Relaxed point defects in Ba2LaBiO6 (P21/c)

Each is one defect in a periodic cell, named by the atoms that it adds and removes. Nearby atoms may have rearranged, and its site needn't be the most stable one. Unless it was free, the lattice is the bulk crystal's, which may come from another functional.

O in place of one La atom (Ba16Bi8La7O49, charge +1, atomic moments summing to 1.7 μB), loosely relaxed in r2SCAN:
80
Lattice="-6.2058 6.2196 8.7636 6.2058 6.2196 -8.7636 -6.2759 6.2196 -8.8061" pbc="T T T"
O -0.389 12.713 -15.651
O 1.263 10.868 -13.739
O -1.59 11.157 -13.1
Ba -3.18 12.629 -11.082
Ba -0.013 9.294 -11.008
O 2.664 9.337 -10.862
O -3.579 15.435 -10.9
O -3.695 9.053 -10.813
O -1.784 10.912 -9.385
O -1.856 7.778 -9.015
Bi -3.088 9.434 -8.846
Bi 3.026 9.369 -8.762
Bi -3.114 15.473 -8.812
O 1.62 7.792 -8.484
O -4.836 10.496 -8.514
O -4.387 13.783 -8.527
O -4.671 16.796 -8.525
O 1.443 10.686 -8.415
O -5.052 7.48 -8.218
O -5.948 6.463 -8.097
Ba 3.133 6.131 -6.761
O -2.717 9.461 -6.786
Ba -3.151 6.007 -6.714
Ba -6.275 15.517 -6.741
O -0.424 6.316 -6.469
Ba 0.075 9.191 -6.483
Ba -6.317 9.36 -6.528
O -6.644 12.44 -6.484
Ba -3.225 12.422 -6.481
O -0.484 12.466 -6.491
O -4.606 7.546 -4.828
O 1.323 4.594 -4.727
O 1.683 7.492 -4.719
O -4.882 10.859 -4.669
O -4.742 13.898 -4.734
O 1.337 10.868 -4.649
La -3.131 3.137 -4.421
La 3.091 3.125 -4.364
Bi 0.01 6.221 -4.387
La -3.084 9.33 -4.395
La 3.09 9.325 -4.364
Bi -6.26 12.465 -4.393
Bi -6.142 6.224 -4.332
O -1.672 4.941 -4.175
O -7.47 7.834 -4.219
O -7.822 11.06 -4.079
O -7.65 14.035 -4.093
O -1.234 7.912 -4.043
O -1.62 11.12 -4.05
O -5.669 6.032 -2.349
O 0.4 6.027 -2.315
O -5.804 12.482 -2.323
Ba -2.945 6.347 -2.161
Ba -6.26 9.528 -2.228
Ba -0.107 3.012 -2.08
O -3.531 9.231 -2.1
Ba -9.476 12.426 -2.14
Ba -2.987 12.537 -2.059
Ba -0.042 9.757 -1.962
O -7.721 7.945 -0.479
O -7.984 10.883 -0.371
O -1.681 1.73 -0.266
O -1.476 7.985 -0.283
O -1.811 4.745 -0.249
O -1.83 10.929 -0.208
La -6.227 6.223 -0.038
La 0.014 6.209 -0.021
Bi -3.129 9.309 -0.01
La -6.263 12.419 -0.014
O -4.425 7.682 0.293
O -4.758 10.657 0.252
O -8.859 9.273 2.03
O -2.755 3.149 2.086
O -2.754 9.36 2.081
Ba -3.119 6.152 2.187
Ba -6.155 9.252 2.199
O -4.651 7.604 3.999
Bi -6.247 6.252 4.332
O -7.603 7.846 4.63
O -5.85 6.328 6.411

O in place of one La atom (Ba16Bi8La7O49, charge -1), loosely relaxed in r2SCAN:
80
Lattice="-6.2058 6.2196 8.7636 6.2058 6.2196 -8.7636 -6.2759 6.2196 -8.8061" pbc="T T T"
O -0.482 12.362 -15.19
O 1.299 10.792 -13.461
Bi -0.069 12.4 -13.159
O -1.669 11.056 -12.759
Ba -0.123 9.45 -11.008
Ba -3.155 12.52 -10.986
O -3.566 9.315 -10.89
O -3.48 15.45 -10.897
O 2.575 9.387 -10.83
O -1.488 8.041 -9.068
O -1.859 10.995 -9.103
La -0.014 6.259 -8.822
Bi -3.151 9.352 -8.799
La -6.304 12.457 -8.73
O -4.501 13.953 -8.561
O -4.379 7.72 -8.533
O -4.811 10.679 -8.526
O 1.731 7.781 -8.407
O 1.434 10.717 -8.328
Ba -6.251 8.816 -6.877
Ba -6.212 15.887 -6.924
Ba -3.288 6.119 -6.682
O -2.725 9.472 -6.711
Ba 3.153 6.211 -6.596
Ba -0.031 9.149 -6.575
Ba -3.295 12.312 -6.619
O -0.455 6.18 -6.484
O -6.731 12.64 -6.465
O -0.566 12.659 -6.44
O -5.114 10.711 -4.794
O 1.361 4.61 -4.707
O -4.658 7.52 -4.728
O 1.533 7.598 -4.697
O 1.167 10.783 -4.668
O -4.547 13.642 -4.608
Bi -0.03 6.182 -4.411
La -3.234 9.349 -4.425
La -9.358 9.366 -4.432
Bi -6.29 12.444 -4.406
Bi -0.14 12.421 -4.415
La -9.344 15.501 -4.418
La -3.17 15.494 -4.398
O -1.415 7.791 -4.16
O -1.571 4.78 -4.058
O -7.637 7.8 -4.125
O -1.789 11.163 -4.118
O -7.989 11.208 -4.049
O -7.542 14.105 -4.048
O -5.809 6.154 -2.323
O 0.355 6.211 -2.313
Ba -3.089 6.269 -2.308
Ba 0.079 9.195 -2.299
Ba -6.377 9.476 -2.327
O -5.801 12.318 -2.341
O 0.321 11.924 -2.186
Ba -0.03 3.202 -2.081
O -3.63 9.172 -2.06
Ba -3.057 12.642 -2.058
Ba -9.54 12.461 -1.895
O -0.576 12.12 -1.044
O -1.2 10.826 -0.614
O -7.739 7.94 -0.39
O -1.576 1.93 -0.275
O -1.914 4.908 -0.29
O -1.502 8.079 -0.335
O -7.815 10.825 -0.34
Bi -3.158 3.201 0.014
La -6.247 6.231 0
Bi -9.288 9.305 -0.035
Bi -3.163 9.283 -0.023
O -10.661 10.802 0.21
O -4.461 10.887 0.209
O -4.494 7.792 0.509
O -2.624 9.602 1.987
O -2.7 3.257 2.098
O -8.878 9.282 2.067
Ba -6.219 9.341 2.179
Ba -3.136 6.067 2.272
O -4.666 7.488 4.255
O -7.528 7.821 4.957

O in place of one La atom (Ba16Bi8La7O49, charge -3), loosely relaxed in r2SCAN:
80
Lattice="-6.2058 6.2196 8.7636 6.2058 6.2196 -8.7636 -6.2759 6.2196 -8.8061" pbc="T T T"
O -0.239 12.577 -15.153
O 1.239 10.764 -13.465
O -1.645 11.124 -12.848
Ba -0.098 9.419 -11.04
Ba -3.168 12.557 -11.031
O -3.502 9.256 -10.907
O 2.636 9.382 -10.856
O -3.59 15.443 -10.906
O -1.87 11.008 -9.161
O -1.459 8.057 -9.074
La -0.023 6.204 -8.756
Bi -3.119 9.357 -8.801
La -0.047 12.414 -8.768
O -4.409 7.77 -8.561
O -4.647 16.857 -8.558
O 1.754 7.715 -8.494
O -4.778 10.68 -8.518
O -4.404 13.861 -8.529
O 1.429 10.633 -8.362
Ba 3.512 6.222 -6.937
Ba -3.448 6.082 -6.768
Ba -6.176 9.002 -6.793
O -2.703 9.485 -6.705
Ba -6.257 15.664 -6.739
Ba -3.265 12.315 -6.587
O -0.523 6.294 -6.467
Ba 0.017 9.118 -6.539
O -0.555 12.541 -6.474
O -6.628 12.59 -6.503
O 1.686 7.449 -4.784
O 1.278 10.807 -4.754
O -4.999 10.763 -4.745
O 1.197 4.497 -4.643
O -4.513 7.511 -4.624
O -4.562 13.729 -4.637
La -3.124 3.173 -4.442
La 3.099 3.159 -4.428
Bi -6.209 6.241 -4.357
Bi -0.006 6.22 -4.401
La -3.091 9.339 -4.362
La 3.088 9.297 -4.385
Bi -6.259 12.459 -4.422
O -7.549 14.12 -4.153
O -1.697 4.973 -4.123
O -7.933 11.175 -4.1
O -1.691 11.206 -4.059
O -7.545 7.868 -4.027
O -1.214 7.945 -4.05
O -5.76 6.082 -2.302
O 0.408 6.089 -2.324
Ba -6.327 9.546 -2.275
O -5.802 12.407 -2.342
Ba -3.027 12.807 -2.271
Ba -3.033 6.324 -2.246
Ba 0.053 2.953 -2.053
O -3.678 9.052 -2.075
Ba -9.48 12.576 -2.063
Ba -0.01 9.895 -1.911
O -2.24 11.046 -0.53
O -7.696 8.003 -0.416
O -8.019 10.965 -0.424
O -1.587 1.82 -0.263
O -1.483 8.101 -0.296
O -1.863 4.843 -0.238
Bi -9.316 9.308 -0.065
Bi -3.135 3.157 0
La 0.003 6.259 -0.036
Bi -3.266 9.206 -0.009
O -4.956 10.453 0.204
O -0.979 11.127 0.187
O -4.388 7.532 0.464
O -8.894 9.357 2.021
O -2.717 9.549 2.006
O -2.662 3.168 2.086
Ba -6.221 9.224 2.247
Ba -3.072 6.021 2.254
O -4.592 7.579 3.926
Bi -6.224 6.258 4.329
O -7.508 7.944 4.648
O -5.79 6.322 6.342

O in place of one La atom (Ba16Bi8La7O49, charge -5), loosely relaxed in r2SCAN:
80
Lattice="-6.2058 6.2196 8.7636 6.2058 6.2196 -8.7636 -6.2759 6.2196 -8.8061" pbc="T T T"
O -0.371 12.383 -15.171
O 1.248 10.72 -13.484
La -3.111 9.337 -13.196
O -1.604 11.11 -12.681
Ba -0.033 9.434 -10.962
Ba -3.147 12.564 -10.973
O -3.548 9.259 -10.876
O -3.587 15.438 -10.914
O 2.684 9.363 -10.85
O -1.815 10.976 -9.166
O -1.429 8.01 -9.107
Bi -3.083 9.316 -8.804
La -6.235 12.476 -8.779
O -4.741 16.807 -8.616
O -4.345 7.691 -8.54
O -4.745 10.618 -8.485
O -4.292 13.798 -8.535
O 1.719 7.815 -8.381
O 1.428 10.637 -8.389
Ba -6.172 8.84 -6.873
Ba -3.34 6.024 -6.808
Ba -6.329 15.746 -6.836
O -2.641 9.452 -6.733
Ba 0.039 9.137 -6.563
Ba -3.234 12.264 -6.594
Ba 3.32 6.245 -6.538
O -0.476 6.317 -6.456
O -0.549 12.488 -6.482
O -6.648 12.704 -6.455
O -5.03 10.74 -4.867
O -4.549 7.473 -4.835
O 1.308 10.801 -4.759
O 1.299 4.575 -4.696
O 1.661 7.529 -4.691
O -4.484 13.681 -4.644
La -3.128 3.143 -4.439
Bi -6.188 6.196 -4.376
Bi 0.01 6.222 -4.384
La -3.136 9.325 -4.413
La -9.334 9.352 -4.405
Bi -6.21 12.458 -4.401
O -1.645 4.929 -4.084
O -7.553 7.82 -4.107
O -7.91 11.203 -4.06
O -1.661 11.17 -4.112
O -1.227 7.911 -4.015
O -7.479 14.111 -4.007
O 0.447 5.992 -2.315
O -5.659 6.153 -2.337
O -3.716 9.033 -2.271
Ba -6.286 9.524 -2.273
O -5.693 12.332 -2.348
Ba -2.946 6.416 -2.182
Ba -2.776 12.797 -2.215
Ba 0.043 3.1 -2.139
Ba -9.522 12.59 -2.065
Ba -0.059 9.782 -2.031
O -7.708 8.017 -0.45
O -1.206 8.049 -0.418
O -8.152 11.073 -0.397
O -1.592 11.255 -0.377
O -1.47 1.974 -0.296
O -1.893 4.901 -0.195
Bi -9.325 9.324 -0.076
O -3.047 11.564 -0.112
Bi -3.115 3.17 0.018
La -6.202 6.248 -0.028
Bi -3.266 9.283 -0.009
La -6.118 12.358 -0.021
O -5.363 10.239 0.146
O -4.394 7.431 0.576
O -8.888 9.4 2.01
O -2.636 3.171 2.107
Ba -3.053 6.027 2.236
O -2.622 9.687 2.206
Ba -6.175 9.163 2.264
O -4.544 7.544 3.962
Bi -6.2 6.246 4.311
O -7.442 7.975 4.583
O -5.842 6.307 6.331

O in place of one La atom (Ba16Bi8La7O49, charge +2, atomic moments summing to 2.5 μB), relaxed in r2SCAN:
80
Lattice="-6.2058 6.2196 8.7636 6.2058 6.2196 -8.7636 -6.2759 6.2196 -8.8061" pbc="T T T"
O -0.471 12.797 -15.678
O 1.276 10.899 -13.758
La -3.186 9.342 -13.16
La -3.175 15.547 -13.174
O -1.583 11.131 -13.13
Ba -3.192 12.567 -11.089
Ba -0.002 9.231 -10.981
O -3.724 15.603 -10.865
O -3.7 9.097 -10.817
O 2.801 9.213 -10.788
O -1.745 10.872 -9.359
O -1.862 7.763 -9.054
Bi -3.088 9.424 -8.85
Bi -3.065 15.453 -8.888
La -6.238 12.428 -8.81
Bi 3.008 9.391 -8.675
O -4.358 13.826 -8.557
O 1.602 7.835 -8.464
O -4.796 10.542 -8.498
O 1.483 10.732 -8.302
O -5.076 7.473 -8.238
O -4.592 16.816 -8.206
O -6.061 6.546 -8.134
O -2.769 9.357 -6.788
Ba 3.063 6.109 -6.711
Ba -3.116 6.126 -6.632
Ba -6.353 15.479 -6.641
O -0.401 6.312 -6.455
Ba -6.252 9.409 -6.469
Ba -3.192 12.426 -6.451
O -6.613 12.47 -6.472
O -0.467 12.504 -6.523
Ba 0.027 9.232 -6.445
O -4.666 7.584 -4.785
O 1.406 10.881 -4.757
O 1.317 4.593 -4.699
O 1.667 7.508 -4.661
O -4.829 10.907 -4.651
O -4.756 13.937 -4.704
La -3.151 3.158 -4.404
Bi 0.007 6.219 -4.374
La -3.092 9.313 -4.407
Bi -6.251 12.473 -4.382
Bi -6.148 6.208 -4.29
O -1.665 4.922 -4.162
O -1.592 11.056 -4.198
O -7.498 7.798 -4.093
O -7.775 11.024 -4.113
O -7.659 14.02 -4.068
O -1.262 7.883 -4.038
O -5.61 5.906 -2.339
O 0.38 6.03 -2.302
O -5.799 12.481 -2.315
Ba -0.084 3.033 -2.212
Ba -6.186 9.534 -2.23
Ba -9.491 12.456 -2.243
Ba -2.915 6.377 -2.134
O -3.47 9.267 -2.108
Ba -2.956 12.433 -2.15
Ba -0.146 9.734 -2.045
O -7.722 7.925 -0.585
O -1.723 1.723 -0.517
O -7.998 10.87 -0.411
O -1.489 7.959 -0.254
O -1.796 4.71 -0.196
O -1.829 10.916 -0.19
La -6.221 6.216 -0.049
Bi -3.124 9.327 0.004
La -6.269 12.423 -0.008
O -4.448 7.706 0.23
O -4.764 10.67 0.274
O -8.953 9.383 1.97
O -2.642 2.966 2.088
O -2.806 9.285 2.107
Ba -3.116 6.226 2.186
Ba -6.14 9.252 2.213
O -4.662 7.648 3.993
Bi -6.218 6.241 4.311
O -7.645 7.836 4.505
O -5.898 6.245 6.349

O in place of one La atom (Ba16Bi8La7O49, charge -2, atomic moments summing to 0.9 μB), loosely relaxed in r2SCAN:
80
Lattice="-6.2058 6.2196 8.7636 6.2058 6.2196 -8.7636 -6.2759 6.2196 -8.8061" pbc="T T T"
O -0.429 12.521 -15.165
O 1.24 10.781 -13.488
O -1.667 11.113 -12.797
Ba -0.108 9.428 -11.024
Ba -3.174 12.548 -11.011
O -3.523 9.247 -10.907
O 2.616 9.356 -10.857
O -3.586 15.434 -10.909
O -1.874 10.997 -9.155
O -1.471 8.049 -9.089
La -0.035 6.225 -8.782
Bi -3.131 9.343 -8.806
La -0.05 12.412 -8.787
O -4.412 7.743 -8.568
O -4.676 16.84 -8.587
O 1.753 7.709 -8.457
O -4.792 10.659 -8.529
O -4.399 13.838 -8.533
O 1.424 10.639 -8.376
Ba -3.431 6.061 -6.778
Ba -6.222 8.913 -6.835
Ba 3.216 6.206 -6.663
O -2.705 9.473 -6.717
Ba -6.183 15.558 -6.684
Ba 0.005 9.152 -6.551
Ba -3.253 12.3 -6.59
O -0.524 6.316 -6.477
O -0.532 12.533 -6.486
O -6.661 12.605 -6.506
O 1.297 4.6 -4.763
O 1.653 7.516 -4.765
O -5.014 10.76 -4.757
O -4.571 7.512 -4.684
O 1.27 10.801 -4.732
O -4.577 13.736 -4.667
La -3.132 3.164 -4.429
Bi -6.246 6.223 -4.374
Bi -0.015 6.235 -4.411
La -9.361 9.334 -4.43
La -3.134 9.339 -4.406
Bi -6.261 12.455 -4.425
O -1.669 4.95 -4.127
O -7.931 11.188 -4.07
O -1.703 11.18 -4.085
O -7.535 14.121 -4.137
O -7.557 7.864 -4.027
O -1.239 7.947 -4.039
O -5.748 6.111 -2.322
O 0.403 6.102 -2.338
Ba -3.034 6.329 -2.255
Ba -6.308 9.532 -2.286
O -5.778 12.387 -2.347
Ba -3.025 12.777 -2.255
Ba 0.043 2.915 -2.057
Ba 0.028 9.736 -2.11
O -3.575 9.212 -2.049
Ba -9.526 12.539 -2.033
O -7.684 8.015 -0.404
O -8.003 10.939 -0.399
O -2.003 11.117 -0.432
O -1.58 1.845 -0.295
O -1.419 8.156 -0.318
O -1.901 4.869 -0.244
Bi -9.324 9.295 -0.066
Bi -3.143 3.15 -0.004
La 0 6.224 -0.03
Bi -3.201 9.221 0.023
O -4.765 10.598 0.29
O -0.827 11.235 0.27
O -4.384 7.578 0.412
O -8.921 9.365 2.022
O -2.627 9.53 2.017
O -2.681 3.17 2.082
Ba -3.099 6.018 2.243
Ba -6.235 9.242 2.23
O -4.621 7.593 3.94
Bi -6.242 6.251 4.325
La -3.098 9.344 4.355
O -7.525 7.932 4.637
O -5.841 6.265 6.345

O in place of one La atom (Ba16Bi8La7O49, charge -4, atomic moments summing to 0.9 μB), loosely relaxed in r2SCAN:
80
Lattice="-6.2058 6.2196 8.7636 6.2058 6.2196 -8.7636 -6.2759 6.2196 -8.8061" pbc="T T T"
O -0.461 12.42 -15.151
O 1.25 10.768 -13.488
O -1.644 11.102 -12.728
Ba -0.068 9.449 -10.982
Ba -3.182 12.572 -10.999
O -3.56 9.211 -10.874
O 2.654 9.373 -10.853
O -3.562 15.437 -10.919
O -1.866 10.997 -9.198
O -1.418 8.05 -9.057
Bi -3.107 9.336 -8.797
La -0.043 12.427 -8.78
La -6.274 12.498 -8.772
O -4.642 16.913 -8.681
O -4.351 13.844 -8.557
O -4.322 7.693 -8.483
O -4.785 10.641 -8.516
O 1.822 7.704 -8.424
O 1.367 10.569 -8.408
Ba -6.203 8.835 -6.882
Ba -6.32 15.911 -6.933
Ba -3.283 6.046 -6.74
O -2.652 9.505 -6.725
Ba 3.209 6.167 -6.564
Ba 0.027 9.127 -6.55
Ba -3.272 12.289 -6.595
O -0.451 6.287 -6.466
O -0.573 12.521 -6.491
O -6.652 12.656 -6.456
O -4.571 7.489 -4.792
O -5.049 10.721 -4.844
O 1.292 10.814 -4.775
O 1.332 4.6 -4.678
O 1.633 7.545 -4.69
O -4.492 13.656 -4.615
Bi -6.229 6.213 -4.374
Bi -0.004 6.226 -4.381
La -9.34 9.363 -4.419
La -3.158 9.352 -4.407
Bi -6.222 12.444 -4.392
La -9.315 15.517 -4.425
La -3.172 15.562 -4.438
O -1.633 4.893 -4.123
O -7.575 7.838 -4.062
O -1.284 7.888 -4.062
O -1.672 11.171 -4.093
O -7.915 11.189 -4.041
O -7.498 14.082 -3.988
O 0.392 6.044 -2.304
O -5.721 6.138 -2.328
Ba -6.292 9.529 -2.256
O -5.674 12.305 -2.342
Ba 0.033 3.126 -2.169
Ba -3.015 6.367 -2.232
O -3.661 9.056 -2.193
Ba -2.762 12.792 -2.157
Ba -0.014 9.768 -2.089
Ba -9.568 12.549 -1.983
O -7.694 8.02 -0.41
O -1.29 8.148 -0.362
O -8.037 11.002 -0.397
O -1.463 2.006 -0.33
O -1.94 4.939 -0.2
O -1.133 11.252 -0.205
Bi -9.315 9.327 -0.077
O -2.595 11.308 -0.143
Bi -3.124 3.172 0.008
Bi -3.263 9.199 0.002
La -6.149 12.399 -0.05
O -5.143 10.349 0.219
O -4.351 7.384 0.435
O -8.927 9.41 2.014
O -2.663 3.183 2.091
O -2.682 9.542 2.139
Ba -3.062 6.031 2.253
Ba -6.223 9.236 2.276
O -4.597 7.583 3.909
Bi -6.22 6.26 4.299
O -7.483 7.97 4.593
O -5.845 6.308 6.309

O in place of one Bi atom (Ba16Bi7La8O49, charge +1, atomic moments summing to 1.8 μB), loosely relaxed in r2SCAN:
80
Lattice="-6.2058 6.2196 8.7636 6.2058 6.2196 -8.7636 -6.2759 6.2196 -8.8061" pbc="T T T"
O -0.323 12.067 -15.061
O -0.147 11.755 -13.652
O 1.017 10.839 -13.539
O -1.329 10.996 -13.221
Ba -0.085 9.413 -10.968
Ba -3.016 12.636 -11.044
O -3.587 9.244 -10.883
O 2.622 9.214 -10.866
O -3.585 15.491 -10.881
O -1.876 10.974 -9.183
O -1.548 8.002 -9.114
Bi -3.165 9.334 -8.795
Bi -3.173 15.562 -8.799
La -0.064 12.439 -8.737
O 1.453 10.663 -8.507
O -4.48 13.906 -8.528
O -4.811 16.872 -8.524
O -4.474 7.685 -8.402
O 1.764 7.706 -8.435
O -4.803 10.615 -8.441
O -2.682 9.426 -6.731
Ba -6.272 15.317 -6.719
Ba -3.178 6.135 -6.579
Ba 3.027 6.125 -6.604
Ba 0.04 9.195 -6.604
Ba -3.245 12.336 -6.641
O -0.461 6.29 -6.47
Ba -6.217 9.187 -6.473
O -6.683 12.496 -6.506
O -0.519 12.556 -6.44
O 1.357 4.629 -4.758
O 1.293 10.868 -4.756
O -4.685 13.838 -4.762
O 1.58 7.582 -4.75
O -4.903 10.856 -4.738
O -4.578 7.715 -4.557
Bi -0.009 6.226 -4.396
La -3.063 9.398 -4.407
Bi -6.259 12.453 -4.42
La -3.127 15.522 -4.4
O -7.715 7.914 -4.189
O -1.655 4.894 -4.104
O -7.84 11.092 -4.11
O -7.619 14.056 -4.1
O -1.318 7.853 -4.048
O -1.607 11.153 -3.981
O 0.493 6.121 -2.346
Ba -6.232 9.249 -2.327
O -5.83 12.461 -2.35
Ba -0.055 3.239 -2.191
O -5.943 6.402 -2.211
Ba -3.189 6.396 -2.232
Ba -0.041 9.42 -2.181
Ba -9.273 12.532 -2.214
O -3.491 9.321 -2.071
Ba -3.121 12.525 -2.142
O -1.833 4.74 -0.427
O -1.51 1.741 -0.251
O -7.761 8.023 -0.314
O -1.504 7.986 -0.292
O -8.092 10.994 -0.288
O -1.767 10.966 -0.244
Bi -3.123 3.118 -0.023
La -0.004 6.169 -0.045
Bi -3.117 9.337 0.005
La -6.255 12.413 -0.046
O -4.46 7.728 0.292
O -4.682 10.718 0.346
O -2.675 3.247 2.04
Ba -3.142 6.129 2.131
O -2.711 9.341 2.082
O -9.007 9.435 2.063
Ba -6.223 9.259 2.151
O -4.637 7.603 4.028
La -3.141 3.168 4.358
Bi -6.234 6.259 4.378
La -3.134 9.287 4.364
O -7.558 7.892 4.719
O -5.75 6.209 6.453
La -6.173 6.216 8.715

O in place of one Bi atom (Ba16Bi7La8O49, charge +3), loosely relaxed in r2SCAN:
80
Lattice="-6.2058 6.2196 8.7636 6.2058 6.2196 -8.7636 -6.2759 6.2196 -8.8061" pbc="T T T"
O -0.56 12.426 -15.029
O -0.752 12.457 -13.564
O -1.595 11.323 -13.199
O -1.498 13.669 -13.246
Ba -0.031 9.507 -11.008
O -3.53 9.381 -10.893
Ba -3.107 12.52 -10.889
O -3.526 15.416 -10.9
O 2.661 9.206 -10.825
O -1.558 8.013 -9.148
O -1.851 10.977 -9.007
La -0.071 6.235 -8.801
Bi -3.162 9.329 -8.796
Bi -3.166 15.556 -8.802
O -4.499 7.7 -8.491
O 1.732 7.736 -8.457
O -4.782 10.657 -8.49
O -4.47 13.913 -8.514
O -4.806 16.873 -8.492
O 1.503 10.679 -8.428
Ba 2.933 6.115 -6.652
O -2.75 9.372 -6.713
Ba -3.19 6.118 -6.553
Ba -0.012 9.212 -6.607
Ba -6.182 9.259 -6.563
Ba -3.232 12.338 -6.62
Ba -6.208 15.416 -6.581
O -0.444 6.242 -6.469
O -6.663 12.491 -6.484
O -0.478 12.536 -6.449
O 1.398 4.653 -4.753
O 1.54 7.631 -4.768
O -4.871 10.857 -4.73
O 1.358 10.859 -4.736
O -4.702 13.84 -4.706
O -4.427 7.619 -4.598
O -4.536 4.735 -4.452
Bi 0.014 6.217 -4.392
La -3.102 9.322 -4.39
La 3.07 9.328 -4.413
Bi -6.26 12.43 -4.405
O -1.483 4.771 -4.058
O -1.334 7.806 -4.069
O -7.796 10.99 -4.113
O -1.589 11.049 -4.085
O -7.607 14.057 -4.105
O 0.49 6.181 -2.331
Ba -3.209 6.265 -2.325
O -5.853 12.337 -2.34
Ba -0.033 3.239 -2.165
Ba -0.034 9.349 -2.164
Ba -6.236 9.383 -2.196
Ba -9.266 12.548 -2.213
Ba -3.141 12.516 -2.169
O -5.928 6.14 -2.08
O -3.519 9.29 -2.063
O -1.798 4.721 -0.378
O -8.059 10.953 -0.361
O -1.511 1.736 -0.273
O -7.736 8.016 -0.296
O -1.802 10.986 -0.308
O -1.473 8.033 -0.235
Bi -3.105 3.108 0.006
La -6.229 6.228 0.04
La -0.029 6.216 -0.025
Bi -3.103 9.34 0.008
La -0.001 12.436 -0.021
O -4.447 7.745 0.343
O -4.735 10.678 0.27
O -8.976 9.408 2.049
O -2.64 3.225 2.068
Ba -3.11 6.13 2.124
O -2.676 9.42 2.082
Ba -6.223 9.301 2.155
O -4.653 7.61 4.079
Bi -6.187 6.21 4.389
La -9.303 9.31 4.377
La -3.126 9.319 4.361
O -7.63 7.754 4.712
O -5.778 6.148 6.459

O in place of one Bi atom (Ba16Bi7La8O49, charge -1, atomic moments summing to 1.8 μB), loosely relaxed in r2SCAN:
80
Lattice="-6.2058 6.2196 8.7636 6.2058 6.2196 -8.7636 -6.2759 6.2196 -8.8061" pbc="T T T"
O -0.617 12.286 -15.523
O -1.433 11.057 -12.631
O -0.484 12.134 -12.524
O 0.021 12.178 -11.193
Ba -3.088 12.671 -11.006
O -3.581 9.219 -10.866
Ba -0.008 9.313 -10.88
O 2.669 9.267 -10.875
O -3.623 15.571 -10.885
O -1.535 8.012 -9.044
O -1.904 10.998 -9.049
Bi -3.195 9.331 -8.771
La -6.292 12.458 -8.774
Bi -3.144 15.533 -8.813
La -0.094 12.451 -8.704
O -4.366 13.828 -8.597
O -4.443 7.648 -8.479
O 1.73 7.751 -8.507
O -4.854 10.598 -8.473
O 1.439 10.686 -8.542
O -4.753 16.833 -8.429
O -2.733 9.424 -6.708
Ba -3.188 6.098 -6.601
Ba 3.103 6.168 -6.631
Ba -0.021 9.155 -6.621
Ba -3.298 12.269 -6.617
O -6.663 12.672 -6.479
O -0.59 12.663 -6.471
O -0.415 6.231 -6.449
Ba -6.227 8.705 -6.375
Ba -6.243 15.872 -6.385
O 1.269 10.877 -4.999
O 1.455 4.682 -4.686
O -4.372 7.494 -4.677
O 1.573 7.635 -4.748
O -5.033 10.767 -4.692
O -4.479 4.733 -4.643
O -4.581 13.749 -4.639
Bi 0.04 6.24 -4.371
La -3.132 9.335 -4.383
Bi -6.268 12.484 -4.433
La -9.384 15.525 -4.41
O -1.304 7.846 -4.085
O -7.753 8.01 -4.099
O -1.638 11.127 -4.106
O -7.954 11.244 -4.133
O -7.512 14.177 -4.068
O -1.464 4.807 -4.03
Ba -3.275 6.232 -2.443
O 0.492 6.222 -2.303
Ba -6.328 9.481 -2.297
O -5.884 12.419 -2.332
Ba -0.07 9.379 -2.187
Ba -9.281 12.574 -2.163
Ba -3.113 12.575 -2.216
Ba -0.035 3.292 -2.116
O -3.656 9.149 -2.082
O -7.713 8.013 -0.479
O -1.814 10.89 -0.521
O -1.54 1.753 -0.385
O -1.846 4.791 -0.404
O -8.029 10.948 -0.365
O -1.551 7.956 -0.329
La -0.006 12.396 -0.084
Bi -3.101 3.14 -0.042
Bi -3.129 9.306 -0.039
La -6.241 12.416 0
O -4.7 10.698 0.276
O -4.509 7.728 0.372
O -2.659 3.186 2.02
O -8.846 9.335 2.004
Ba -3.093 6.138 2.089
O -2.699 9.474 2.066
Ba -6.12 9.292 2.187
O -4.595 7.602 3.979
La -3.162 3.217 4.348
Bi -6.209 6.231 4.331
La -9.234 9.277 4.327
O -7.474 7.843 4.833
O -5.652 6.013 6.342
